Relaxed structures from a DFT study of the aqueous cleavage of the Mo-O bond of MoO2(OH)-OMoO2OH (a cluster model of MoO3) by Cl⁻; 3 further explicit waters

They can include metastable forms and fragments. Learned potentials proposed many of the starting structures.

The reactants' complex (1 Cl, 8 H, 2 Mo and 10 O atoms, charge -1, singlet), relaxed in B3LYP-D4 in a continuum of water:
21
pbc="F F F"
O -3.659 -1.926 -1.216
Mo -2.16 -1.237 -0.719
O -2.015 -1.349 1.02
O -0.852 -2.104 -1.459
O -2.089 0.6 -1.259
Mo -1.025 2.118 -1.152
O -0.803 2.551 0.489
O -1.811 3.398 -1.956
O 0.606 1.831 -1.965
Cl 3.022 0.713 -0.625
O 1.195 1.137 1.918
O 0.401 -1.282 1.997
O 1.575 -2.059 -0.12
H 0.92 -1.662 1.179
H 1.418 1.455 -1.485
H 1.852 1.069 1.184
H 0.784 -2.097 -0.709
H 0.683 -0.285 2.03
H -0.569 -1.3 1.702
H 0.467 1.668 1.53
H 2.057 -1.24 -0.384

The products' complex (1 Cl, 8 H, 2 Mo and 10 O atoms, charge -1, singlet), relaxed in B3LYP-D4 in a continuum of water:
21
pbc="F F F"
O 0.908 2.085 1.65
Mo -0.353 2.673 0.608
O 0.021 2.206 -1.048
O -0.454 4.395 0.709
O -2.022 1.965 1.133
Mo -1.401 -1.901 1.057
O 0.287 -2.171 1.297
O -1.686 -1.522 -0.605
O -1.919 -0.571 2.038
Cl -2.588 -3.804 1.633
O 1.682 0.323 -1.552
O 2.216 -0.215 0.875
O 0.322 -1.654 -2.461
H -2.04 1.03 1.47
H 1.956 0.052 -0.586
H 1.156 -0.463 -1.952
H -0.03 -1.491 -3.35
H 1.601 -0.951 1.094
H -0.463 -1.66 -1.862
H 1.013 1.087 -1.415
H 1.793 0.586 1.268

An intermediate (1 Cl, 8 H, 2 Mo and 10 O atoms, charge -1, singlet), relaxed in B3LYP-D4 in a continuum of water:
21
pbc="F F F"
O 2.993 -1.011 -2.525
Mo 1.701 -0.283 -1.634
O 0.45 0.217 -2.745
O 2.302 1.11 -0.776
O 1.006 -1.532 -0.404
Mo 0.239 -2.076 1.239
O 0.725 -3.71 1.273
O 1.18 -1.166 2.341
O -1.438 -1.347 0.408
Cl -1.447 -2.562 3.019
O 0.883 1.617 1.53
O -1.281 2.11 -1.923
O -1.413 1.225 0.472
H -0.672 1.439 -2.329
H -2.249 -1.606 0.874
H 1.464 1.537 0.736
H -1.458 0.203 0.408
H -2.12 2.027 -2.401
H -1.394 1.599 -0.488
H 1.03 0.777 2.008
H -0.502 1.433 0.913
